Relaxed crystal structures

Bi2S5 (P63/mmc), relaxed in r2SCAN+rVV10:
{"group": "P6_3/mmc", "cell": {"a": 4.012, "c": 24.552}, "sites": [["Bi", "4f", "1/3", "2/3", 0.0761], ["S", "2a", 0, 0, 0], ["S", "2b", 0, 0, 0.25], ["S", "2c", "1/3", "2/3", 0.25], ["S", "4f", "1/3", "2/3", 0.6341]]}

Bi2S5 (C2), relaxed in r2SCAN+rVV10:
{"group": "C2", "cell": {"a": 13.869, "b": 8.072, "c": 14.498, "beta": 112.34}, "sites": [["S", "2a", 0, 0, 0], ["S", "2a", 0, 0.4995, 0], ["S", "4c", 0.2491, 0.2464, 0.0005], ["Bi", "4c", 0.2232, -0.0039, 0.1393], ["Bi", "4c", 0.2225, 0.4972, 0.1392], ["Bi", "4c", 0.4729, 0.2475, 0.1398], ["Bi", "4c", 0.4717, 0.7466, 0.1377], ["S", "4c", 0.433, -0.0004, 0.2463], ["S", "4c", 0.4309, 0.4996, 0.2444], ["S", "4c", 0.1822, 0.244, 0.2439], ["S", "4c", 0.1812, 0.7475, 0.2473], ["S", "4c", 0.0796, 0.3295, 0.5373], ["S", "4c", 0.1437, 0.165, 0.469], ["S", "4c", 0.1708, 0.9478, 0.548], ["S", "4c", 0.0586, 0.7766, 0.4728]]}

Bi2S5 (P21), relaxed in r2SCAN+rVV10:
{"group": "P2_1", "cell": {"a": 7.966, "b": 11.141, "c": 16.306, "beta": 94.38}, "sites": [["Bi", "2a", 0.1539, 0.1723, 0.1915], ["Bi", "2a", 0.6512, 0.1748, 0.1889], ["Bi", "2a", 0.4214, 0.4698, 0.2845], ["Bi", "2a", 0.92, 0.4688, 0.2864], ["Bi", "2a", 0.3996, 0.8358, 0.161], ["Bi", "2a", 0.8995, 0.8348, 0.1601], ["Bi", "2a", 0.1348, 0.5432, 0.0644], ["Bi", "2a", 0.6351, 0.5444, 0.0655], ["S", "2a", 0.4159, 0.0624, 0.2648], ["S", "2a", 0.9108, 0.0629, 0.2634], ["S", "2a", 0.1789, 0.32, 0.3286], ["S", "2a", 0.6767, 0.317, 0.3259], ["S", "2a", 0.3963, 0.3839, 0.1391], ["S", "2a", 0.8975, 0.3841, 0.1406], ["S", "2a", 0.1387, 0.9559, 0.0873], ["S", "2a", 0.6372, 0.9541, 0.0866], ["S", "2a", 0.3785, 0.704, 0.0243], ["S", "2a", 0.8788, 0.7044, 0.0235], ["S", "2a", 0.1571, 0.643, 0.2096], ["S", "2a", 0.6587, 0.6446, 0.2117], ["S", "2a", 0.296, 0.0682, 0.5342], ["S", "2a", 0.5074, 1.0153, 0.4783], ["S", "2a", 0.535, 0.8326, 0.48], ["S", "2a", 0.3934, 0.7616, 0.3807], ["S", "2a", 0.1799, 0.6919, 0.4284], ["S", "2a", -0.0168, 0.7985, 0.3847], ["S", "2a", 0.9471, 0.931, 0.4696], ["S", "2a", 0.0987, 1.0741, 0.4449]]}

Bi2S5 (C2), relaxed in r2SCAN+rVV10:
{"group": "C2", "cell": {"a": 21.846, "b": 4.014, "c": 3.994, "beta": 93.55}, "sites": [["Bi", "4c", 0.1611, 0, 0.8443], ["S", "2a", 0, 0.2125, 0], ["S", "4c", 0.0665, 0.8944, 0.2121], ["S", "4c", 0.1995, 0.5143, 0.2485]]}

Bi2S5 (P21), relaxed in r2SCAN+rVV10:
{"group": "P2_1", "cell": {"a": 8.334, "b": 10.017, "c": 4.113, "beta": 99.96}, "sites": [["Bi", "2a", 0.4409, 0.182, 0.6156], ["Bi", "2a", 0.0672, 0.9069, 0.6477], ["S", "2a", 0.2723, -0.0084, 0.2492], ["S", "2a", 0.3851, 0.3761, 0.178], ["S", "2a", 0.1632, 0.3107, -0.0896], ["S", "2a", 0.1011, 0.6368, 0.3365], ["S", "2a", 0.3049, 0.6593, 0.6946]]}

Bi2S5 (P21), relaxed in r2SCAN+rVV10:
{"group": "P2_1", "cell": {"a": 4.008, "b": 11.005, "c": 34.023, "beta": 90.18}, "sites": [["Bi", "2a", 0.2524, 0.1698, 0.0877], ["Bi", "2a", 0.7534, 0.4601, 0.1372], ["Bi", "2a", 0.7522, 0.82, 0.0793], ["Bi", "2a", 0.251, 0.5273, 0.0296], ["S", "2a", 0.7534, 0.0524, 0.124], ["S", "2a", 0.254, 0.3003, 0.1551], ["S", "2a", 0.7518, 0.3651, 0.067], ["S", "2a", 0.2513, 0.9365, 0.043], ["S", "2a", 0.7505, 0.6878, 0.012], ["S", "2a", 0.2528, 0.6227, 0.0999], ["Bi", "2a", 0.2598, 0.337, 0.261], ["Bi", "2a", 0.7522, 0.0374, 0.3029], ["Bi", "2a", 0.7573, 0.6748, 0.2444], ["Bi", "2a", 0.2549, 0.9702, 0.1967], ["S", "2a", 0.7619, 0.449, 0.2961], ["S", "2a", 0.256, 0.1855, 0.3255], ["S", "2a", 0.7561, 0.1293, 0.2338], ["S", "2a", 0.2568, 0.5529, 0.21], ["S", "2a", 0.7548, 0.8061, 0.1786], ["S", "2a", 0.2569, 0.8678, 0.2659], ["S", "2a", 0.4511, 0.9212, 0.4129], ["S", "2a", 0.2079, 0.877, 0.4638], ["S", "2a", 0.4455, 0.7347, 0.4911], ["S", "2a", 0.2035, 0.5776, 0.4755], ["S", "2a", 0.447, 0.4932, 0.43], ["S", "2a", 0.205, 0.5347, 0.3785], ["S", "2a", 0.4446, 0.6769, 0.3514], ["S", "2a", 0.2122, 0.8382, 0.3666]]}

Bi2S5 (P-1), relaxed in r2SCAN+rVV10:
{"group": "P-1", "cell": {"a": 4.096, "b": 10.943, "c": 40.542, "alpha": 100.8, "beta": 89.19, "gamma": 89.94}, "sites": [["Bi", "2i", 0.2491, 0.1757, 0.0027], ["Bi", "2i", 0.7456, 0.4987, 0.0455], ["S", "2i", 0.7459, 0.0839, 0.0336], ["S", "2i", 0.2421, 0.3496, 0.0604], ["S", "2i", 0.2472, 0.6382, 0.0144], ["Bi", "2i", 0.2242, 0.4239, 0.1438], ["Bi", "2i", 0.7244, 0.1653, 0.1869], ["Bi", "2i", 0.727, 0.77, 0.1386], ["Bi", "2i", 0.2287, 0.0323, 0.0958], ["S", "2i", 0.7218, 0.5599, 0.1747], ["S", "2i", 0.2183, 0.3335, 0.2018], ["S", "2i", 0.7296, 0.2166, 0.1268], ["S", "2i", 0.2313, 0.6354, 0.1078], ["S", "2i", 0.7341, 0.8633, 0.0809], ["S", "2i", 0.2233, 0.9801, 0.1558], ["Bi", "2i", 0.1922, 0.3575, 0.293], ["Bi", "2i", 0.6898, 0.6867, 0.3262], ["Bi", "2i", 0.6931, 1.0106, 0.278], ["Bi", "2i", 0.1865, 0.6854, 0.2367], ["S", "2i", 0.6888, 0.2675, 0.3229], ["S", "2i", 0.1873, 0.5551, 0.3457], ["S", "2i", 0.6969, 0.5489, 0.2677], ["S", "2i", 0.1959, 0.1115, 0.2494], ["S", "2i", 0.6985, 0.8393, 0.2218], ["S", "2i", 0.1891, 0.8309, 0.2957], ["S", "2i", 1.1719, 0.8778, 0.3861], ["S", "2i", 0.309, 0.036, 0.3752], ["S", "2i", 0.6634, 0.1004, 0.4184], ["S", "2i", 0.7974, 0.9416, 0.4284], ["S", "2i", 0.3076, 0.3541, 0.4032], ["S", "2i", 0.6409, 0.4949, 0.4097], ["S", "2i", -0.0304, 0.4268, 0.4392], ["S", "2i", 0.5334, 0.6766, 0.495], ["S", "2i", 0.2036, 0.7739, 0.4727], ["S", "2i", 0.8613, 0.8158, 0.5103]]}

Bi2S5 (I4), relaxed in r2SCAN+rVV10:
{"group": "I4", "cell": {"a": 20.078, "c": 4.004}, "sites": [["Bi", "8c", 0.371, 0.1022, -0.0034], ["Bi", "8c", 0.2087, 0.176, 0.5], ["S", "8c", 0.3783, 0.0187, 0.4965], ["S", "8c", 0.2368, 0.0884, -0.0034], ["S", "8c", 0.3289, 0.2195, 0.4967], ["S", "8c", 0.1194, -0.0081, 0.6023], ["S", "8c", 0.0867, 0.0758, 0.3556]]}

Bi2S5 (P1), relaxed in r2SCAN+rVV10:
{"group": "P1", "cell": {"a": 4.01, "b": 10.98, "c": 33.859, "alpha": 90.82, "beta": 89.75, "gamma": 89.92}, "sites": [["Bi", "1a", 0.2524, 0.1698, 0.0877], ["Bi", "1a", 0.7501, 0.4633, 0.1375], ["Bi", "1a", 0.7526, 0.8201, 0.0792], ["Bi", "1a", 0.2547, 0.5249, 0.0292], ["Bi", "1a", 0.2475, 0.3445, 0.2597], ["Bi", "1a", 0.7404, 0.0488, 0.3047], ["Bi", "1a", 0.7458, 0.6826, 0.2453], ["Bi", "1a", 0.2461, 0.9749, 0.1977], ["Bi", "1a", 0.7586, 0.6628, 0.9114], ["Bi", "1a", 0.2605, 0.9505, 0.8613], ["Bi", "1a", 0.2582, 0.3132, 0.9196], ["Bi", "1a", 0.7563, 0.0229, 0.9696], ["Bi", "1a", 0.7612, 0.8229, 0.7357], ["Bi", "1a", 0.272, 0.5203, 0.695], ["Bi", "1a", 0.2632, 0.1607, 0.7535], ["Bi", "1a", 0.7618, 0.4589, 0.8018], ["S", "1a", 0.7519, 0.0544, 0.1243], ["S", "1a", 0.2501, 0.3038, 0.1555], ["S", "1a", 0.7535, 0.3646, 0.0668], ["S", "1a", 0.2535, 0.9352, 0.0427], ["S", "1a", 0.7548, 0.685, 0.0115], ["S", "1a", 0.2517, 0.6238, 0.0998], ["S", "1a", 0.7471, 0.4564, 0.2952], ["S", "1a", 0.2416, 0.199, 0.3262], ["S", "1a", 0.7463, 0.1346, 0.2348], ["S", "1a", 0.2486, 0.5598, 0.2101], ["S", "1a", 0.7483, 0.8104, 0.1791], ["S", "1a", 0.2452, 0.8755, 0.2674], ["S", "1a", 0.2605, 0.5437, 0.8749], ["S", "1a", 0.7614, 0.7898, 0.8435], ["S", "1a", 0.2581, 0.8589, 0.932], ["S", "1a", 0.7562, 0.4313, 0.9562], ["S", "1a", 0.2553, 0.1842, 0.9874], ["S", "1a", 0.7586, 0.1151, 0.899], ["S", "1a", 0.2609, 0.9339, 0.7003], ["S", "1a", 0.7694, 0.6668, 0.6716], ["S", "1a", 0.2633, 0.6167, 0.7642], ["S", "1a", 0.7623, 0.0396, 0.7879], ["S", "1a", 0.2618, 0.2949, 0.8198], ["S", "1a", 0.7651, 0.3531, 0.7324], ["S", "1a", 0.4589, 0.9089, 0.4291], ["S", "1a", 0.2129, 0.8306, 0.4757], ["S", "1a", 0.454, 0.6742, 0.4927], ["S", "1a", 0.2175, 0.5273, 0.4671], ["S", "1a", 0.457, 0.4737, 0.4161], ["S", "1a", 0.2077, 0.5521, 0.3703], ["S", "1a", 0.46, 0.7046, 0.3528], ["S", "1a", 0.2306, 0.8573, 0.3771], ["S", "1a", 0.5838, 0.4117, 0.5905], ["S", "1a", 0.8309, 0.3875, 0.538], ["S", "1a", 0.6003, 0.2536, 0.5049], ["S", "1a", 0.8416, 0.0911, 0.5142], ["S", "1a", 0.6, -0.007, 0.5572], ["S", "1a", 0.8388, 0.017, 0.6104], ["S", "1a", 0.5984, 0.1503, 0.643], ["S", "1a", 0.8291, 0.3151, 0.633]]}

Bi2S5 (C2), relaxed in r2SCAN:
{"group": "C2", "cell": {"a": 13.943, "b": 8.107, "c": 15.636, "beta": 113.99}, "sites": [["S", "2a", 0, 0, 0], ["S", "2a", 0, 0.4981, 0], ["S", "4c", 0.2492, 0.2467, -0.0002], ["Bi", "4c", 0.2272, -0.0022, 0.1309], ["Bi", "4c", 0.2271, 0.4974, 0.1315], ["Bi", "4c", 0.4766, 0.2476, 0.1308], ["Bi", "4c", 0.4767, 0.7471, 0.1307], ["S", "4c", 0.4398, -0.0005, 0.2307], ["S", "4c", 0.439, 0.4983, 0.2301], ["S", "4c", 0.1896, 0.2453, 0.2303], ["S", "4c", 0.1883, 0.7479, 0.2303], ["S", "4c", 0.0784, 0.3596, 0.5438], ["S", "4c", 0.1565, 0.1984, 0.4934], ["S", "4c", 0.174, 0.9796, 0.5643], ["S", "4c", 0.0627, 0.8154, 0.4815]]}

Bi2S5 (P-1), relaxed in r2SCAN+rVV10:
{"group": "P-1", "cell": {"a": 4.07, "b": 7.612, "c": 23.028, "alpha": 82.2, "beta": 90.66, "gamma": 74.57}, "sites": [["Bi", "2i", 0.2218, 0.1423, 0.3333], ["Bi", "2i", 0.0218, 0.4443, 0.8815], ["Bi", "2i", 0.2424, 0.0355, 0.0935], ["Bi", "2i", 0.4984, 0.612, 0.3041], ["S", "2i", -0.0541, 0.5633, 0.7446], ["S", "2i", 0.1737, 0.1457, 0.9567], ["S", "2i", 0.2795, 0.2978, 0.5403], ["S", "2i", 0.1141, 0.2279, 0.6239], ["S", "2i", 0.3935, 0.7352, 0.1689], ["S", "2i", 0.2406, 0.9807, 0.7459], ["S", "2i", 0.3642, 0.926, 0.4753], ["S", "2i", 0.3208, 0.8362, 0.8302], ["S", "2i", 0.6255, 0.322, 0.3848], ["S", "2i", 0.4615, 0.5719, 0.9579]]}
